Relaxed crystal structures

MnZn7 (Fm-3m), relaxed in r2SCAN:
{"group": "Fm-3m", "cell": {"a": 7.639}, "sites": [["Mn", "4a", 0, 0, 0], ["Zn", "4b", 0.5, 0.5, 0.5], ["Zn", "24d", 0, 0.25, 0.25]]}
